Relaxed structures: Pm-3m ThTe(111) on P21/c ZrO2(110)

3 cells of ThTe(111) on 2 of ZrO2(110), with [10-1] along [001]; the film is strained by +4.7% and −4.1% in the plane and +0.3% along its normal. The learned potential PET-MAD placed the film on the substrate, for up to three pairs of terminations. DFT then relaxed up to 6 Å on each side of the interface, with the rest of the substrate held and the rest of the film rigid, and the same atoms of each slab alone.

The interface (80 O, 18 Te, 18 Th and 40 Zr atoms), relaxed in r2SCAN+rVV10:
156
Lattice="5.3182 0 0 -1.6613 14.559 0 0 0 44.8" pbc="T T F"
O 2.781 4.173 7.131
O 1.95 11.453 7.131
O 0.261 4.269 7.186
O -0.569 11.549 7.186
O 3.083 7.166 7.261
O 2.252 14.445 7.261
O 1.305 0.494 7.467
Zr 1.434 2.585 7.504
O 0.474 7.774 7.467
Zr 0.604 9.865 7.504
Zr 1.537 5.926 7.631
Zr 0.707 13.206 7.631
O -0.242 2.266 8.626
O -1.073 9.546 8.626
Zr 4.104 4.085 8.758
Zr 3.273 11.365 8.758
Zr 4.939 0.221 8.912
Zr 4.108 7.501 8.912
O 2.435 2.708 9.155
O 0.057 5.817 9.222
O 1.604 9.987 9.155
O -0.774 13.097 9.222
O 2.694 5.721 9.337
O 1.864 13.001 9.337
O 3.739 0.65 10.685
O 2.908 7.93 10.685
O 1.086 0.74 10.766
O 0.255 8.019 10.766
O 4.097 3.644 10.856
O 3.266 10.924 10.856
Zr 1.443 6.253 10.997
Zr 0.613 13.533 10.997
Zr 2.371 2.401 11.2
Zr 1.54 9.68 11.2
O 1.438 4.216 11.44
O 0.607 11.496 11.44
O -0.305 5.966 12.169
O -1.136 13.246 12.169
Zr 4.959 0.512 12.478
Zr 4.128 7.791 12.478
Zr -0.304 3.964 12.67
Zr -1.135 11.244 12.67
O 2.354 6.591 12.777
O 1.523 13.871 12.777
O 0.927 2.185 12.885
O 3.587 2.24 12.938
O 0.097 9.465 12.885
O 2.756 9.519 12.938
O 3.727 4.419 14.331
O 2.897 11.699 14.331
O 1.068 4.474 14.385
O 0.238 11.753 14.385
O 4.96 0.068 14.493
O 4.129 7.347 14.493
Zr 2.3 2.695 14.599
Zr 1.469 9.974 14.599
Zr 2.355 6.147 14.792
Zr 1.524 13.427 14.792
O 2.301 0.693 15.101
O 1.47 7.972 15.101
O 0.525 2.43 15.807
O -0.305 9.709 15.807
Zr -0.359 4.255 16.116
Zr -1.19 11.535 16.116
Zr 0.526 0.428 16.309
Zr -0.304 7.708 16.309
O 3.184 3.055 16.415
O 2.354 10.335 16.415
O 0.927 5.928 16.523
O 0.097 13.208 16.523
O 3.587 5.983 16.577
O 2.756 13.263 16.577
O 1.899 0.938 18.023
O 4.558 0.883 17.97
O 1.068 8.217 18.023
O 3.727 8.162 17.97
O -0.358 3.811 18.131
O -1.189 11.09 18.131
Zr 2.3 6.438 18.238
Zr 1.469 13.717 18.238
Zr 3.185 2.611 18.43
Zr 2.355 9.89 18.43
O 2.301 4.436 18.739
O 1.47 11.716 18.739
O -0.363 13.438 19.377
O 0.529 6.173 19.454
Zr 0.468 0.718 19.755
Zr -0.357 8.006 19.774
Zr 0.549 4.168 19.925
Zr -0.321 11.459 19.929
O 3.184 6.806 20.069
O 2.261 14.168 20.104
O 1.797 2.386 20.205
O 4.42 2.484 20.241
O 0.922 9.657 20.165
O 3.569 9.72 20.222
O 3.624 11.914 21.523
O 1.951 4.686 21.619
O 4.603 4.653 21.594
O 0.978 11.874 21.609
O 0.552 0.272 21.697
O -0.363 7.67 21.805
Zr 3.168 2.971 21.904
Zr 2.251 10.204 21.856
Zr 3.298 6.447 22.075
Zr 2.41 13.627 22.115
O 2.295 8.206 22.467
O 3.561 1.084 22.817
O 1.32 2.608 23.18
Zr 0.581 4.508 23.278
Zr -0.458 11.798 23.318
Zr 1.645 0.344 23.436
O 0.619 9.96 23.471
O 3.129 10.661 23.669
O 4.004 3.578 23.805
O 1.958 6.046 23.8
O -0.672 6.239 23.825
Zr 0.713 7.878 23.768
O 1.109 13.064 23.847
O 3.744 13.503 23.802
Th 4.712 1.677 24.903
Th 1.893 11.094 25.453
Th 3.397 5.676 25.642
Te 3.845 8.841 26.457
Te 0.751 4.125 26.585
Te 1.552 14.063 26.791
Th 1.074 7.549 27.717
Th -1.109 12.462 27.833
Th 3.295 2.601 27.909
Te 1.357 10.719 28.809
Te 3.572 5.844 28.927
Te 0.594 1.052 29.003
Th 3.87 9.104 29.916
Th 0.812 4.25 30.03
Th 1.519 13.969 30.007
Te 3.396 2.652 31.144
Te 1.07 7.505 31.144
Te -1.257 12.358 31.144
Th 0.626 1.034 32.259
Th 3.618 5.887 32.259
Th 1.292 10.74 32.259
Te 0.857 4.266 33.371
Te 3.849 9.118 33.371
Te 1.522 13.972 33.371
Th 3.397 2.648 34.489
Th 1.071 7.501 34.489
Th -1.256 12.354 34.489
Te 0.642 1.018 35.502
Te 3.633 5.871 35.502
Te 1.307 10.724 35.502
Th 0.851 4.254 36.634
Th 3.842 9.107 36.634
Th 1.516 13.96 36.634
Te 3.43 2.625 37.764
Te 1.104 7.478 37.764
Te -1.222 12.331 37.764

The strained slab of Pm-3m ThTe(111) alone (18 Te and 18 Th atoms), relaxed in r2SCAN+rVV10:
36
Lattice="5.3182 0 0 -1.6613 14.559 0 0 0 25.6" pbc="T T F"
Th 0.572 1.047 6.784
Th 3.563 5.9 6.784
Th 1.237 10.753 6.784
Te 0.833 4.221 7.491
Te 3.825 9.074 7.49
Te 1.498 13.927 7.491
Th 3.359 2.646 8.752
Th 1.032 7.5 8.752
Th -1.294 12.353 8.752
Te 0.593 1.028 9.905
Te 3.585 5.881 9.905
Te 1.258 10.734 9.905
Th 0.829 4.252 10.942
Th 3.821 9.105 10.943
Th 1.495 13.958 10.942
Te 3.374 2.657 12.099
Te 1.047 7.51 12.099
Te -1.279 12.363 12.099
Th 0.604 1.039 13.213
Th 3.595 5.893 13.213
Th 1.269 10.746 13.213
Te 0.834 4.271 14.325
Te 3.826 9.124 14.325
Te 1.5 13.977 14.325
Th 3.375 2.653 15.443
Th 1.048 7.506 15.443
Th -1.278 12.359 15.443
Te 0.619 1.023 16.456
Te 3.611 5.876 16.456
Te 1.284 10.729 16.456
Th 0.828 4.259 17.588
Th 3.82 9.112 17.588
Th 1.493 13.965 17.588
Te 3.408 2.63 18.718
Te 1.081 7.483 18.718
Te -1.245 12.336 18.718

The interface (80 O, 18 Te, 18 Th and 40 Zr atoms), relaxed in r2SCAN+rVV10:
156
Lattice="5.3182 0 0 -1.6613 14.559 0 0 0 44.8" pbc="T T F"
O 2.781 4.173 7.164
O 0.261 4.269 7.219
O -0.569 11.549 7.219
O 1.95 11.453 7.164
O 3.083 7.166 7.295
O 2.252 14.445 7.295
O 1.305 0.494 7.501
Zr 1.434 2.585 7.538
O 0.474 7.774 7.501
Zr 0.604 9.865 7.538
Zr 1.537 5.926 7.665
Zr 0.707 13.206 7.665
O -0.242 2.266 8.659
O -1.073 9.546 8.659
Zr 4.104 4.085 8.792
Zr 3.273 11.365 8.792
Zr 4.939 0.221 8.946
Zr 4.108 7.501 8.946
O 2.435 2.708 9.189
O 1.604 9.987 9.189
O 0.057 5.817 9.255
O -0.774 13.097 9.255
O 2.694 5.721 9.371
O 1.864 13.001 9.371
O 3.739 0.65 10.719
O 2.908 7.93 10.719
O 1.086 0.74 10.8
O 0.255 8.019 10.8
O 4.097 3.644 10.889
O 3.266 10.924 10.889
Zr 1.443 6.253 11.03
Zr 0.613 13.533 11.03
Zr 2.371 2.401 11.234
Zr 1.54 9.68 11.234
O 1.438 4.216 11.473
O 0.607 11.496 11.473
O -0.305 5.966 12.202
O -1.136 13.246 12.202
Zr 4.959 0.512 12.511
Zr 4.128 7.791 12.511
Zr -0.304 3.964 12.704
Zr -1.135 11.244 12.704
O 2.354 6.591 12.81
O 1.523 13.871 12.81
O 0.927 2.185 12.918
O 0.097 9.465 12.918
O 3.587 2.24 12.972
O 2.756 9.519 12.972
O 3.727 4.419 14.365
O 1.068 4.474 14.418
O 2.897 11.699 14.365
O 0.238 11.753 14.418
O 4.96 0.068 14.526
O 4.129 7.347 14.526
Zr 2.3 2.695 14.633
Zr 1.469 9.974 14.633
Zr 2.355 6.147 14.825
Zr 1.524 13.427 14.825
O 2.301 0.693 15.134
O 1.47 7.972 15.134
O 0.525 2.43 15.841
O -0.305 9.709 15.841
Zr -0.359 4.255 16.149
Zr -1.19 11.535 16.149
Zr 0.526 0.428 16.342
Zr -0.304 7.708 16.342
O 3.184 3.055 16.448
O 2.354 10.335 16.448
O 0.927 5.928 16.557
O 3.587 5.983 16.61
O 0.097 13.208 16.557
O 2.756 13.263 16.61
O 4.558 0.883 18.003
O 3.727 8.162 18.003
O 1.899 0.938 18.056
O 1.068 8.217 18.056
O -0.358 3.811 18.165
O -1.189 11.09 18.165
Zr 2.3 6.438 18.271
Zr 1.469 13.717 18.271
Zr 3.185 2.611 18.464
Zr 2.355 9.89 18.464
O 2.301 4.436 18.772
O 1.47 11.716 18.772
O -0.334 13.446 19.443
O 0.517 6.183 19.467
Zr 0.458 0.706 19.772
Zr -0.357 8.009 19.808
Zr 0.536 4.173 19.932
Zr -0.287 11.44 19.988
O 3.183 6.805 20.11
O 2.281 14.13 20.135
O 1.775 2.387 20.16
O 4.42 2.455 20.236
O 0.923 9.637 20.185
O 3.589 9.751 20.293
O 4.545 4.644 21.551
O 1.869 4.751 21.61
O 3.782 12.025 21.625
O 1.114 11.804 21.689
O 0.472 0.266 21.767
Zr 3.102 2.931 21.852
O -0.393 7.592 21.875
Zr 2.354 10.167 22.028
Zr 3.232 6.354 22.119
Zr 2.392 13.642 22.16
O 2.241 8.097 22.449
O 3.273 1.074 22.578
O 1.176 2.609 22.797
Zr 0.45 4.425 23.228
O 0.602 9.857 23.416
Zr -0.34 11.688 23.391
O 0.777 13.499 23.402
Zr 1.38 0.656 23.5
O 3.666 3.712 23.733
Zr 0.618 7.794 23.698
O 3.276 10.69 23.684
O 1.823 5.9 23.913
O 4.579 6.083 23.913
O 3.581 13.755 24.107
Th 3.258 5.004 25.528
Te 0.57 2.797 25.846
Te 3.307 8.186 25.759
Te 0.93 12.325 26.012
Th 3.595 13.997 26.533
Th 0.689 9.381 26.996
Te 0.579 5.994 27.807
Te 2.817 1.022 28.024
Te 3.478 10.928 28.142
Th 0.254 2.773 29.005
Th 3.296 7.647 29.006
Th 0.905 12.52 29.133
Te 3.047 4.363 30.241
Te 0.724 9.185 30.225
Te 3.701 14.13 30.206
Th 2.818 1.136 31.29
Th 0.491 5.989 31.29
Th 3.483 10.842 31.29
Te 0.269 2.754 32.405
Te 3.261 7.607 32.405
Te 0.935 12.46 32.405
Th 3.04 4.372 33.558
Th 0.714 9.225 33.558
Th 3.706 14.078 33.558
Te 2.799 1.147 34.546
Te 0.472 6 34.546
Te 3.464 10.852 34.546
Th 0.23 2.775 35.68
Th 3.222 7.628 35.68
Th 0.896 12.481 35.68
Te 3.034 4.352 37.051
Te 0.708 9.205 37.051
Te 3.7 14.058 37.051
Th 2.746 1.183 37.615
Th 0.42 6.037 37.615
Th 3.412 10.89 37.615

The strained slab of Pm-3m ThTe(111) alone (18 Te and 18 Th atoms), relaxed in r2SCAN+rVV10:
36
Lattice="5.3182 0 0 -1.6613 14.559 0 0 0 25.6" pbc="T T F"
Te 0.321 2.693 6.886
Te 3.313 7.547 6.886
Te 0.987 12.4 6.886
Th 3.055 4.336 7.983
Th 0.729 9.189 7.983
Th -1.598 14.042 7.984
Te 2.857 1.078 9.141
Te 0.53 5.93 9.14
Te 3.522 10.783 9.14
Th 0.296 2.704 10.143
Th 3.288 7.557 10.143
Th 0.962 12.41 10.144
Te 3.07 4.309 11.274
Te 0.744 9.162 11.274
Te -1.582 14.015 11.274
Th 2.849 1.071 12.387
Th 0.522 5.924 12.387
Th 3.514 10.777 12.387
Te 0.301 2.689 13.502
Te 3.292 7.542 13.502
Te 0.966 12.395 13.502
Th 3.072 4.307 14.656
Th 0.745 9.16 14.656
Th -1.581 14.013 14.656
Te 2.83 1.081 15.644
Te 0.504 5.935 15.644
Te 3.495 10.788 15.644
Th 0.262 2.71 16.778
Th 3.253 7.563 16.778
Th 0.927 12.416 16.778
Te 3.066 4.287 18.149
Te 0.739 9.14 18.149
Te -1.587 13.993 18.149
Th 2.777 1.118 18.713
Th 0.451 5.972 18.713
Th 3.443 10.825 18.713
